Relaxed structures from a DFT study of N on C's site at the Si core of the basal 30° Shockley partial in SiC (P63mc)

They can include metastable forms and reference structures, such as a clean host or a free molecule. Learned potentials proposed many of the starting structures, and made any amorphous part.

The defect in the dipole's cell (C447NSi448, charge +2, net moment 1 μB), relaxed in r2SCAN:
896
Lattice="19.1785 -20.1684 -0.681 18.2296 20.1684 0.7312 0 0 12.3107" pbc="T T T"
C 20.712 -0.312 0.02
Si 11.869 0.265 0.048
Si 17.147 0.311 0.036
Si 20.816 -2.202 0.139
C 15.399 -0.33 0.091
C 17.266 -17.957 0.186
Si 20.835 -17.332 0.192
C 20.886 -15.442 0.247
C 20.898 -5.353 0.246
Si 19.104 -4.73 0.232
C 19.055 -2.834 0.163
C 24.433 -2.799 0.192
Si 15.492 -2.219 0.196
Si 26.205 -2.147 0.206
C 15.55 -15.435 0.281
Si 19.115 -14.808 0.257
C 19.14 -12.913 0.289
C 24.501 -12.926 0.313
Si 15.588 -12.285 0.323
Si 20.926 -12.29 0.29
C 15.592 -10.404 0.324
C 20.932 -10.397 0.303
Si 17.37 -9.771 0.302
Si 22.714 -9.764 0.324
C 17.362 -7.879 0.286
C 22.706 -7.86 0.32
Si 15.583 -7.26 0.299
Si 20.918 -7.246 0.286
C 15.563 -5.376 0.273
Si 13.782 -4.755 0.313
Si 24.472 -4.701 0.282
C 13.744 -2.863 0.277
Si 10.25 -2.317 0.338
C 13.804 -12.904 0.362
C 10.257 -10.392 0.427
C 26.288 -10.403 0.385
Si 12.037 -9.772 0.375
C 12.033 -7.893 0.357
Si 10.253 -7.283 0.418
Si 26.285 -7.217 0.393
C 10.25 -5.414 0.422
C 26.281 -5.299 0.362
Si 28.071 -9.772 0.45
C 28.067 -7.855 0.476
Si 8.479 -4.783 0.496
Si 29.895 -4.702 0.54
C 8.487 -2.906 0.535
C 31.671 -5.348 0.593
C 29.935 -2.794 0.598
Si 4.998 -2.221 0.649
Si 8.667 0.248 0.592
C 3.218 -2.844 0.664
Si 31.755 -2.196 0.683
C 5.072 -0.327 0.747
C 31.874 -0.296 0.828
Si 3.324 0.313 0.775
Si 35.421 0.321 0.83
Si 30.149 0.343 0.898
C 3.423 2.203 0.871
Si 7.05 2.787 0.937
C 8.847 2.115 0.989
C 30.188 2.241 1.029
Si 33.743 2.848 0.954
C 7.09 4.685 0.995
Si 5.303 5.337 0.963
Si 7.112 7.858 1.04
Si 28.495 2.981 1.109
Si 10.698 5.296 1.122
Si 32.023 5.38 1.065
C 10.691 7.212 1.124
C 28.48 4.811 1.176
Si 26.704 5.43 1.238
C 26.708 7.296 1.234
Si 12.473 7.851 1.206
Si 28.486 7.91 1.173
C 12.465 9.754 1.215
Si 24.925 10.403 1.229
C 24.929 12.28 1.224
Si 12.473 12.92 1.246
C 25.028 2.254 1.33
C 12.499 4.684 1.259
C 23.188 4.752 1.327
Si 16.077 5.35 1.33
Si 21.401 5.376 1.347
C 16.054 7.246 1.285
C 21.386 7.264 1.312
Si 17.827 7.877 1.306
Si 23.152 7.9 1.286
C 17.818 9.766 1.293
C 23.15 9.776 1.268
Si 14.248 10.388 1.261
Si 19.595 10.4 1.293
C 14.252 12.292 1.28
C 19.603 12.293 1.299
Si 17.827 12.915 1.307
Si 23.158 12.911 1.27
C 17.851 14.805 1.337
C 23.173 14.792 1.3
Si 16.082 15.437 1.335
Si 21.41 15.432 1.336
C 14.343 2.189 1.425
C 19.712 2.215 1.435
Si 12.524 2.786 1.355
Si 17.918 2.838 1.431
Si 23.223 2.871 1.382
C 17.868 4.726 1.362
C 16.129 17.334 1.394
Si 17.923 17.963 1.413
C 23.351 -0.295 1.541
Si 19.809 0.321 1.544
Si 25.07 0.354 1.452
C 17.998 19.859 1.49
C 18.065 -0.322 1.581
Si 14.453 0.298 1.603
C 19.928 -17.959 1.716
Si 18.168 -17.328 1.734
C 16.397 -2.846 1.735
C 21.734 -2.821 1.701
Si 18.151 -2.211 1.69
Si 23.5 -2.186 1.696
C 12.665 -0.352 1.696
C 18.214 -15.44 1.79
Si 16.45 -14.803 1.82
Si 21.793 -14.815 1.795
C 21.818 -12.916 1.827
Si 18.254 -12.288 1.833
Si 23.607 -12.295 1.85
C 18.26 -10.401 1.839
Si 20.039 -9.768 1.839
C 14.694 -7.881 1.847
C 20.031 -7.871 1.826
Si 18.248 -7.253 1.818
C 18.227 -5.364 1.783
C 23.584 -5.332 1.824
Si 16.441 -4.739 1.794
Si 21.781 -4.72 1.779
C 27.205 -2.715 1.822
Si 12.829 -2.233 1.809
C 16.47 -12.913 1.852
Si 12.927 -12.271 1.912
C 12.927 -10.399 1.906
C 23.61 -10.396 1.869
Si 14.704 -9.769 1.866
Si 25.394 -9.763 1.914
C 25.388 -7.847 1.921
Si 12.914 -7.264 1.884
Si 23.597 -7.233 1.863
C 12.895 -5.38 1.868
Si 11.114 -4.757 1.944
Si 27.191 -4.662 1.906
Si 9.364 -9.771 1.975
C 9.362 -7.899 1.962
Si 7.589 -7.274 2.022
Si 28.966 -7.229 2.032
C 7.598 -5.4 2.045
C 28.975 -5.316 2.048
C 11.068 -2.832 1.951
Si 5.838 -4.748 2.105
Si 7.665 -2.258 2.117
Si 29.046 -2.167 2.138
Si 32.583 -4.726 2.155
C 5.875 -2.856 2.162
C 32.63 -2.824 2.22
Si 2.348 -2.208 2.213
C 7.826 -0.367 2.195
Si 34.434 -2.203 2.26
C 2.416 -0.314 2.291
Si 0.666 0.319 2.312
Si 6.025 0.287 2.276
Si 27.636 0.546 2.336
C 29.266 -0.274 2.449
C 34.519 -0.306 2.358
Si 32.77 0.329 2.391
C 6.124 2.175 2.443
Si 4.344 2.82 2.428
C 32.842 2.219 2.488
C 4.394 4.713 2.486
Si 9.781 2.727 2.62
Si 31.105 2.871 2.556
C 9.792 4.645 2.625
C 31.125 4.751 2.61
Si 8.001 5.308 2.559
C 8.008 7.222 2.584
N 27.619 2.371 2.707
Si 29.379 5.426 2.691
C 29.375 7.292 2.703
Si 9.793 7.847 2.652
C 9.787 9.755 2.679
Si 11.57 10.39 2.745
Si 25.832 2.932 2.833
C 25.842 4.779 2.801
Si 13.395 5.329 2.8
Si 24.05 5.399 2.849
C 13.376 7.231 2.76
C 24.048 7.277 2.823
Si 15.154 7.865 2.811
Si 20.492 7.887 2.848
Si 25.816 7.91 2.779
C 15.144 9.759 2.806
C 20.486 9.771 2.83
C 25.816 9.777 2.76
Si 16.925 10.394 2.829
Si 22.261 10.405 2.81
C 11.569 12.301 2.77
C 16.931 12.291 2.841
C 22.267 12.291 2.811
Si 15.153 12.913 2.829
Si 20.495 12.916 2.839
C 11.608 2.135 2.897
C 22.366 2.23 2.938
C 15.193 4.713 2.869
C 20.531 4.736 2.898
Si 18.744 5.362 2.893
C 18.723 7.255 2.852
C 15.177 14.808 2.859
C 20.516 14.802 2.869
Si 18.749 15.436 2.885
C 18.793 17.33 2.942
C 26.078 -0.219 3.021
C 17.041 2.206 2.979
Si 15.239 2.824 2.953
Si 20.575 2.85 2.958
C 15.407 -0.334 3.135
C 20.711 -0.311 3.105
Si 17.151 0.311 3.094
Si 22.451 0.337 3.06
C 19.055 -2.833 3.243
Si 20.816 -2.201 3.22
C 17.266 -17.957 3.263
Si 20.837 -17.333 3.268
C 20.887 -15.442 3.324
Si 19.115 -14.808 3.334
C 15.564 -5.376 3.348
C 20.898 -5.352 3.325
Si 19.104 -4.729 3.311
C 13.745 -2.867 3.334
C 24.457 -2.778 3.268
Si 15.493 -2.222 3.261
Si 26.243 -2.124 3.294
Si 11.793 0.255 3.297
C 15.551 -15.435 3.358
C 13.805 -12.904 3.439
C 19.14 -12.913 3.367
C 24.499 -12.923 3.391
Si 15.588 -12.285 3.399
Si 20.927 -12.29 3.368
C 15.592 -10.404 3.399
C 20.932 -10.398 3.38
Si 17.37 -9.771 3.379
Si 22.714 -9.765 3.402
C 12.033 -7.893 3.434
C 17.362 -7.879 3.362
C 22.706 -7.861 3.397
Si 15.583 -7.26 3.377
Si 20.918 -7.245 3.364
C 26.284 -5.298 3.436
Si 13.783 -4.757 3.385
Si 24.481 -4.692 3.359
C 10.256 -10.391 3.505
C 26.288 -10.403 3.462
Si 12.037 -9.772 3.451
Si 28.071 -9.772 3.528
Si 10.253 -7.284 3.486
Si 26.285 -7.217 3.469
C 10.248 -5.416 3.492
C 28.067 -7.855 3.553
Si 8.476 -4.789 3.584
Si 29.896 -4.707 3.62
C 8.474 -2.917 3.646
Si 10.229 -2.316 3.598
C 31.672 -5.349 3.671
C 3.219 -2.844 3.735
C 29.935 -2.8 3.683
Si 4.999 -2.221 3.718
Si 31.754 -2.194 3.766
C 5.081 -0.326 3.791
Si 3.328 0.312 3.832
Si 8.594 0.263 3.841
C 31.863 -0.295 3.922
Si 35.424 0.321 3.91
C 3.426 2.202 3.946
Si 30.126 0.348 3.986
Si 7.036 2.802 4.022
Si 33.744 2.849 4.031
Si 5.3 5.342 4.042
C 8.812 2.139 4.085
C 30.187 2.237 4.085
C 7.082 4.695 4.074
Si 32.025 5.38 4.143
Si 7.112 7.858 4.118
C 10.219 -0.506 4.16
Si 28.492 2.94 4.227
C 28.476 4.786 4.232
Si 10.7 5.296 4.196
C 10.691 7.212 4.2
C 12.504 4.688 4.33
Si 26.707 5.424 4.326
C 26.709 7.292 4.311
Si 12.473 7.851 4.283
Si 28.486 7.912 4.25
C 12.465 9.753 4.293
C 23.151 9.775 4.344
Si 14.249 10.388 4.339
Si 24.925 10.403 4.306
C 24.929 12.282 4.3
Si 12.473 12.919 4.324
Si 23.158 12.911 4.345
C 25.019 2.266 4.394
Si 12.537 2.796 4.427
C 17.867 4.725 4.439
C 23.187 4.754 4.404
Si 16.075 5.348 4.407
Si 21.401 5.377 4.423
C 16.053 7.245 4.362
C 21.386 7.265 4.389
Si 17.827 7.877 4.383
Si 23.152 7.9 4.364
C 17.818 9.765 4.37
Si 19.595 10.4 4.371
C 14.253 12.291 4.358
C 19.603 12.293 4.377
Si 17.827 12.915 4.385
C 17.852 14.805 4.415
C 23.174 14.793 4.373
Si 16.082 15.436 4.413
Si 21.41 15.432 4.411
Si 25.118 0.38 4.521
C 14.36 2.191 4.497
C 19.709 2.215 4.512
Si 17.914 2.836 4.509
Si 23.219 2.874 4.453
C 16.13 17.334 4.473
Si 17.924 17.963 4.491
C 23.385 -0.287 4.61
Si 19.799 0.32 4.623
C 18 19.859 4.57
C 18.047 -0.32 4.661
Si 14.538 0.297 4.665
C 19.931 -17.96 4.794
Si 18.169 -17.329 4.812
C 16.386 -2.842 4.813
C 21.742 -2.817 4.776
Si 18.144 -2.209 4.768
Si 23.51 -2.18 4.772
C 12.849 -0.367 4.753
C 18.214 -15.44 4.868
Si 16.45 -14.803 4.898
Si 21.79 -14.811 4.874
C 16.469 -12.912 4.93
C 21.817 -12.914 4.905
Si 18.254 -12.288 4.911
Si 23.606 -12.295 4.928
C 18.259 -10.401 4.917
C 23.61 -10.396 4.947
Si 14.708 -9.776 4.944
Si 20.039 -9.768 4.916
C 14.705 -7.895 4.925
C 20.03 -7.871 4.904
Si 18.246 -7.252 4.896
Si 23.598 -7.233 4.938
C 12.928 -5.419 4.945
C 18.224 -5.363 4.861
C 23.586 -5.331 4.896
Si 16.436 -4.737 4.873
Si 21.785 -4.718 4.855
C 27.2 -2.729 4.906
Si 12.874 -2.26 4.883
Si 12.925 -12.273 4.989
C 12.927 -10.399 4.983
Si 25.394 -9.763 4.991
C 9.365 -7.891 5.04
C 25.389 -7.847 4.998
Si 12.93 -7.285 4.961
Si 11.154 -4.836 5.018
Si 27.189 -4.67 4.984
C 11.168 -3.008 5.021
Si 9.365 -9.767 5.053
Si 7.588 -7.275 5.101
Si 28.966 -7.232 5.11
C 7.59 -5.405 5.125
C 28.974 -5.32 5.126
Si 5.828 -4.755 5.183
Si 32.584 -4.728 5.233
C 5.843 -2.869 5.242
Si 7.602 -2.25 5.199
Si 29.026 -2.172 5.212
C 32.633 -2.828 5.297
Si 2.355 -2.209 5.291
Si 34.436 -2.204 5.338
C 7.614 -0.357 5.295
C 2.435 -0.313 5.367
C 34.523 -0.307 5.435
Si 0.675 0.317 5.39
Si 5.928 0.303 5.367
C 29.171 -0.271 5.488
Si 32.778 0.329 5.463
C 6.1 2.189 5.524
Si 4.333 2.832 5.508
C 32.84 2.219 5.561
Si 31.101 2.871 5.631
C 4.387 4.721 5.564
Si 8.003 5.309 5.636
Si 9.8 2.74 5.687
C 9.797 4.653 5.702
C 31.123 4.75 5.685
C 8.008 7.222 5.662
Si 9.793 7.846 5.73
C 27.591 2.352 5.758
Si 29.373 5.418 5.762
C 13.375 7.229 5.839
C 29.373 7.287 5.774
C 9.787 9.755 5.757
C 25.817 9.779 5.836
Si 11.57 10.389 5.822
C 11.569 12.3 5.848
C 10.245 -0.515 5.9
Si 25.828 2.939 5.915
C 15.191 4.713 5.95
C 25.824 4.795 5.882
Si 13.393 5.325 5.881
Si 24.046 5.407 5.929
C 18.723 7.255 5.929
C 24.043 7.284 5.901
Si 15.153 7.865 5.889
Si 20.492 7.888 5.926
Si 25.815 7.91 5.857
C 15.144 9.759 5.884
C 20.487 9.771 5.908
Si 16.925 10.394 5.906
Si 22.261 10.405 5.888
C 16.931 12.291 5.919
C 22.269 12.292 5.888
Si 15.153 12.913 5.906
Si 20.495 12.916 5.916
C 15.178 14.807 5.937
C 20.518 14.803 5.946
Si 27.618 0.54 6.002
C 11.639 2.154 5.957
C 22.368 2.23 6.012
Si 15.235 2.823 6.033
Si 20.576 2.85 6.034
C 20.531 4.736 5.974
Si 18.744 5.362 5.97
Si 18.75 15.436 5.963
C 18.796 17.331 6.02
C 25.992 -0.278 6.106
Si 22.458 0.338 6.129
C 17.039 2.206 6.061
C 15.398 -0.33 6.245
C 20.716 -0.311 6.174
Si 11.869 0.265 6.203
Si 17.146 0.312 6.191
C 17.264 -17.958 6.341
Si 20.835 -17.332 6.348
C 19.056 -2.833 6.317
C 24.441 -2.797 6.349
Si 20.819 -2.201 6.294
C 15.549 -15.435 6.436
C 20.886 -15.442 6.402
Si 19.115 -14.808 6.412
C 19.14 -12.913 6.444
Si 20.926 -12.29 6.446
C 17.362 -7.879 6.441
Si 20.918 -7.245 6.441
C 15.563 -5.376 6.428
C 20.899 -5.352 6.4
Si 19.105 -4.729 6.387
Si 24.474 -4.702 6.437
C 13.744 -2.863 6.432
Si 15.492 -2.219 6.351
Si 26.219 -2.162 6.375
C 13.803 -12.905 6.517
C 24.501 -12.926 6.469
Si 15.587 -12.286 6.478
C 15.592 -10.404 6.48
C 20.932 -10.397 6.458
C 26.288 -10.403 6.54
Si 12.037 -9.772 6.531
Si 17.37 -9.771 6.457
Si 22.714 -9.764 6.479
C 12.033 -7.893 6.512
C 22.707 -7.86 6.474
Si 15.582 -7.26 6.455
Si 26.285 -7.219 6.548
C 26.282 -5.301 6.515
Si 13.782 -4.755 6.468
Si 10.25 -2.317 6.493
C 10.257 -10.393 6.582
Si 28.071 -9.772 6.606
C 28.067 -7.856 6.631
Si 10.253 -7.283 6.573
C 10.25 -5.414 6.577
C 31.672 -5.35 6.749
Si 8.479 -4.783 6.651
Si 29.896 -4.709 6.695
C 8.487 -2.906 6.691
Si 8.667 0.248 6.747
C 3.218 -2.844 6.819
C 29.935 -2.802 6.752
Si 4.998 -2.221 6.804
Si 31.754 -2.2 6.839
C 5.072 -0.327 6.902
Si 3.324 0.313 6.93
C 31.869 -0.299 6.983
Si 35.422 0.32 6.988
Si 30.15 0.354 7.049
C 3.423 2.203 7.027
C 8.847 2.115 7.144
Si 7.05 2.787 7.092
Si 33.741 2.848 7.109
Si 5.303 5.337 7.118
C 30.202 2.242 7.171
C 7.09 4.685 7.15
Si 32.021 5.379 7.221
Si 7.112 7.858 7.195
Si 28.494 2.968 7.293
C 28.483 4.813 7.315
Si 10.698 5.295 7.277
C 10.691 7.212 7.279
Si 28.486 7.908 7.327
C 12.499 4.684 7.415
Si 26.706 5.427 7.401
C 16.053 7.246 7.44
C 26.708 7.296 7.389
Si 12.473 7.851 7.361
Si 23.15 7.902 7.442
C 12.465 9.753 7.371
C 17.818 9.766 7.448
C 23.15 9.777 7.422
Si 14.249 10.388 7.416
Si 19.596 10.401 7.448
Si 24.925 10.403 7.384
C 14.253 12.291 7.436
C 24.929 12.281 7.379
Si 12.473 12.918 7.401
Si 23.158 12.911 7.425
C 24.996 2.258 7.478
Si 12.525 2.786 7.511
Si 23.212 2.873 7.535
C 17.868 4.726 7.516
C 23.182 4.755 7.482
Si 16.076 5.35 7.485
Si 21.399 5.378 7.502
C 21.384 7.266 7.467
Si 17.827 7.877 7.461
C 19.603 12.293 7.454
Si 17.827 12.915 7.462
C 17.852 14.805 7.493
C 23.173 14.792 7.455
Si 16.082 15.436 7.491
Si 21.41 15.432 7.491
Si 25.067 0.368 7.62
C 14.343 2.189 7.58
C 19.711 2.216 7.588
Si 17.917 2.838 7.586
C 16.129 17.334 7.551
Si 17.923 17.963 7.569
C 17.999 19.859 7.647
C 18.063 -0.322 7.734
C 23.354 -0.298 7.696
Si 19.807 0.321 7.697
Si 18.151 -2.211 7.845
Si 14.453 0.298 7.758
C 19.927 -17.959 7.872
Si 18.167 -17.328 7.89
C 18.213 -15.44 7.945
C 18.227 -5.364 7.938
Si 16.441 -4.739 7.949
Si 21.781 -4.721 7.934
C 16.396 -2.846 7.889
C 21.734 -2.822 7.856
Si 23.501 -2.188 7.854
C 12.665 -0.352 7.851
Si 16.448 -14.803 7.975
Si 21.793 -14.815 7.951
C 16.469 -12.913 8.008
C 21.818 -12.916 7.982
Si 18.253 -12.289 7.988
Si 23.607 -12.295 8.005
C 18.259 -10.402 7.995
C 23.609 -10.396 8.024
Si 14.703 -9.77 8.022
Si 20.039 -9.768 7.994
C 14.694 -7.881 8.003
C 20.031 -7.871 7.981
Si 12.914 -7.265 8.039
Si 18.248 -7.253 7.973
Si 23.597 -7.235 8.018
C 12.895 -5.38 8.023
C 23.583 -5.334 7.977
C 27.201 -2.731 7.982
Si 12.829 -2.234 7.964
Si 12.925 -12.272 8.067
C 12.927 -10.399 8.061
Si 9.364 -9.772 8.13
Si 25.394 -9.764 8.069
C 9.363 -7.9 8.117
C 25.388 -7.849 8.076
Si 11.114 -4.757 8.099
Si 27.189 -4.672 8.063
C 11.068 -2.832 8.107
Si 7.589 -7.274 8.178
Si 28.967 -7.231 8.188
C 7.598 -5.401 8.2
C 28.975 -5.318 8.204
Si 5.838 -4.749 8.26
Si 32.582 -4.727 8.311
C 5.875 -2.856 8.318
Si 7.665 -2.258 8.272
Si 29.037 -2.182 8.286
C 32.628 -2.825 8.377
Si 2.348 -2.208 8.369
Si 34.433 -2.204 8.416
C 7.826 -0.367 8.35
C 2.417 -0.313 8.446
Si 6.025 0.287 8.431
C 34.514 -0.307 8.514
Si 0.666 0.319 8.468
Si 32.763 0.33 8.547
C 29.225 -0.288 8.564
C 6.124 2.175 8.599
C 32.841 2.218 8.644
Si 4.344 2.82 8.583
C 4.393 4.713 8.641
Si 27.609 0.545 8.65
Si 31.101 2.868 8.714
Si 8.001 5.308 8.714
C 8.008 7.222 8.74
Si 9.781 2.727 8.775
C 9.792 4.645 8.781
C 31.122 4.75 8.765
Si 29.372 5.422 8.845
Si 9.793 7.847 8.808
C 9.787 9.755 8.834
C 27.604 2.357 8.85
C 13.376 7.231 8.916
C 29.374 7.292 8.856
Si 25.814 7.91 8.934
C 25.815 9.778 8.914
Si 11.57 10.389 8.9
C 11.569 12.3 8.926
Si 25.832 2.931 8.989
C 15.193 4.713 9.025
C 25.825 4.793 8.957
Si 13.395 5.328 8.956
Si 18.743 5.363 9.048
Si 24.047 5.405 9.004
C 18.722 7.256 9.007
C 24.043 7.284 8.979
Si 15.154 7.865 8.967
Si 20.491 7.888 9.003
C 15.144 9.759 8.962
C 20.486 9.771 8.986
Si 16.925 10.394 8.984
Si 22.26 10.406 8.966
C 16.931 12.291 8.997
C 22.267 12.291 8.966
Si 15.153 12.913 8.984
Si 20.495 12.916 8.994
C 15.177 14.808 9.014
C 20.516 14.802 9.024
Si 18.749 15.435 9.041
C 11.608 2.135 9.053
C 17.043 2.206 9.135
C 22.359 2.23 9.093
Si 15.24 2.824 9.108
Si 20.573 2.85 9.114
C 20.529 4.737 9.053
C 18.793 17.33 9.098
C 26.048 -0.255 9.181
Si 17.151 0.311 9.248
Si 22.442 0.336 9.214
C 15.407 -0.334 9.29
C 20.704 -0.312 9.255
C 17.265 -17.957 9.42
Si 20.836 -17.333 9.423
C 19.053 -2.834 9.398
C 24.448 -2.79 9.426
Si 15.493 -2.222 9.416
Si 20.813 -2.202 9.374
C 15.549 -15.435 9.514
C 20.886 -15.442 9.479
Si 19.115 -14.808 9.489
C 19.14 -12.914 9.522
C 24.499 -12.923 9.546
Si 20.926 -12.29 9.523
C 20.932 -10.398 9.535
Si 17.37 -9.771 9.534
C 17.362 -7.879 9.517
Si 15.583 -7.26 9.532
Si 20.918 -7.246 9.519
C 15.564 -5.376 9.503
C 20.897 -5.353 9.479
Si 13.783 -4.757 9.54
Si 19.104 -4.73 9.466
Si 24.477 -4.699 9.515
C 13.745 -2.867 9.489
Si 26.231 -2.144 9.453
Si 11.793 0.255 9.452
C 13.804 -12.905 9.595
Si 15.587 -12.286 9.554
C 15.592 -10.404 9.554
C 26.288 -10.403 9.618
Si 12.037 -9.772 9.607
Si 22.714 -9.765 9.557
C 12.033 -7.893 9.589
C 22.706 -7.862 9.552
Si 10.253 -7.285 9.641
Si 26.285 -7.22 9.626
C 10.248 -5.416 9.648
C 26.282 -5.302 9.593
C 10.257 -10.392 9.661
Si 28.071 -9.772 9.683
C 28.067 -7.856 9.709
Si 8.476 -4.789 9.74
C 31.67 -5.348 9.827
Si 29.893 -4.704 9.777
C 8.474 -2.917 9.801
C 29.928 -2.794 9.839
Si 10.229 -2.316 9.753
C 3.219 -2.844 9.891
Si 5 -2.221 9.874
Si 31.746 -2.193 9.92
C 5.081 -0.326 9.946
Si 3.328 0.312 9.987
Si 8.594 0.263 9.996
C 31.84 -0.293 10.071
Si 35.422 0.321 10.064
C 3.426 2.202 10.101
Si 30.098 0.364 10.153
C 8.812 2.139 10.241
Si 7.036 2.802 10.177
Si 33.741 2.848 10.188
C 7.082 4.695 10.23
Si 5.3 5.342 10.197
C 10.219 -0.506 10.316
C 30.197 2.245 10.255
Si 32.022 5.379 10.297
Si 7.112 7.858 10.273
Si 28.479 2.942 10.38
C 28.48 4.802 10.396
Si 10.7 5.296 10.352
C 10.691 7.212 10.355
Si 12.473 7.851 10.439
Si 28.485 7.91 10.405
C 12.465 9.753 10.448
C 12.504 4.688 10.486
Si 26.706 5.426 10.475
C 16.053 7.245 10.518
C 21.384 7.266 10.544
C 26.708 7.296 10.466
Si 17.827 7.877 10.539
Si 23.15 7.903 10.519
C 17.818 9.765 10.526
C 23.15 9.778 10.499
Si 14.249 10.388 10.494
Si 19.595 10.4 10.526
Si 24.925 10.404 10.461
C 14.252 12.292 10.513
C 19.603 12.293 10.533
C 24.929 12.282 10.455
Si 12.472 12.92 10.479
Si 17.827 12.915 10.54
Si 23.158 12.911 10.501
C 23.174 14.793 10.528
C 24.996 2.262 10.554
Si 12.538 2.796 10.582
Si 23.216 2.872 10.609
C 17.867 4.725 10.595
C 23.182 4.755 10.559
Si 16.075 5.348 10.563
Si 21.399 5.378 10.579
C 17.852 14.805 10.571
Si 16.082 15.436 10.569
Si 21.41 15.432 10.566
C 16.13 17.333 10.628
Si 17.923 17.963 10.646
Si 25.093 0.372 10.682
C 14.36 2.191 10.652
C 19.71 2.215 10.669
Si 17.915 2.836 10.666
C 17.998 19.859 10.725
C 18.046 -0.32 10.816
C 23.361 -0.291 10.756
Si 14.538 0.297 10.821
Si 19.797 0.32 10.777
C 19.931 -17.96 10.949
C 21.735 -2.821 10.931
Si 18.143 -2.21 10.923
Si 23.501 -2.181 10.926
C 12.85 -0.367 10.908
Si 18.169 -17.329 10.967
C 18.214 -15.44 11.023
Si 21.79 -14.811 11.029
C 18.223 -5.364 11.016
Si 16.436 -4.738 11.028
Si 21.782 -4.72 11.011
C 16.385 -2.843 10.969
Si 12.875 -2.261 11.038
Si 16.449 -14.803 11.053
C 16.469 -12.912 11.085
C 21.816 -12.913 11.06
Si 12.925 -12.272 11.145
Si 18.253 -12.288 11.066
Si 23.606 -12.295 11.084
C 12.927 -10.399 11.139
C 18.259 -10.401 11.072
C 23.61 -10.396 11.103
Si 14.708 -9.776 11.099
Si 20.039 -9.768 11.072
Si 25.394 -9.763 11.147
C 14.705 -7.894 11.08
C 20.03 -7.871 11.059
Si 12.931 -7.285 11.116
Si 18.246 -7.253 11.051
Si 23.597 -7.235 11.095
C 12.928 -5.419 11.1
C 23.583 -5.335 11.053
Si 27.188 -4.668 11.141
C 27.194 -2.732 11.06
Si 9.365 -9.768 11.208
C 9.365 -7.891 11.196
C 25.388 -7.848 11.154
Si 11.154 -4.836 11.174
C 11.168 -3.008 11.176
Si 7.588 -7.275 11.257
Si 28.966 -7.23 11.266
C 7.59 -5.405 11.281
C 28.973 -5.318 11.282
Si 5.828 -4.755 11.338
Si 32.583 -4.726 11.387
C 5.843 -2.869 11.397
Si 7.602 -2.25 11.354
Si 2.355 -2.208 11.446
Si 29.017 -2.155 11.372
C 32.631 -2.826 11.45
Si 34.434 -2.203 11.492
C 7.614 -0.357 11.45
C 2.435 -0.313 11.522
Si 0.675 0.318 11.544
Si 5.928 0.303 11.523
C 34.517 -0.306 11.586
Si 32.77 0.331 11.616
C 29.147 -0.255 11.659
C 6.1 2.189 11.679
C 32.839 2.22 11.723
Si 4.333 2.832 11.663
C 4.387 4.721 11.719
Si 9.8 2.74 11.842
Si 31.099 2.871 11.787
C 31.122 4.751 11.844
Si 8.003 5.309 11.791
C 8.008 7.222 11.818
C 27.584 2.379 11.937
C 9.797 4.653 11.858
Si 29.373 5.421 11.915
C 29.373 7.29 11.935
Si 9.793 7.846 11.885
C 9.787 9.755 11.912
C 25.82 4.802 12.034
Si 13.393 5.325 12.037
C 13.375 7.229 11.995
Si 15.153 7.865 12.045
Si 25.814 7.911 12.01
C 15.144 9.759 12.039
C 25.816 9.78 11.992
Si 11.57 10.39 11.978
Si 22.261 10.405 12.044
C 11.569 12.301 12.004
C 22.269 12.292 12.044
C 10.245 -0.515 12.055
C 11.639 2.154 12.112
Si 25.829 2.944 12.053
C 15.191 4.713 12.105
C 20.532 4.736 12.131
Si 18.744 5.362 12.126
Si 24.045 5.409 12.079
C 18.723 7.255 12.085
C 24.042 7.286 12.056
Si 20.492 7.887 12.081
C 20.487 9.771 12.064
Si 16.925 10.394 12.062
C 16.931 12.291 12.074
Si 15.153 12.913 12.062
Si 20.495 12.917 12.072
C 15.177 14.808 12.092
C 20.518 14.803 12.102
Si 18.75 15.436 12.119
C 25.951 -0.281 12.224
C 17.039 2.206 12.217
C 22.372 2.229 12.174
Si 15.236 2.823 12.189
Si 20.579 2.849 12.193
C 18.796 17.331 12.175
Si 22.454 0.335 12.282
Si 27.585 0.561 12.288
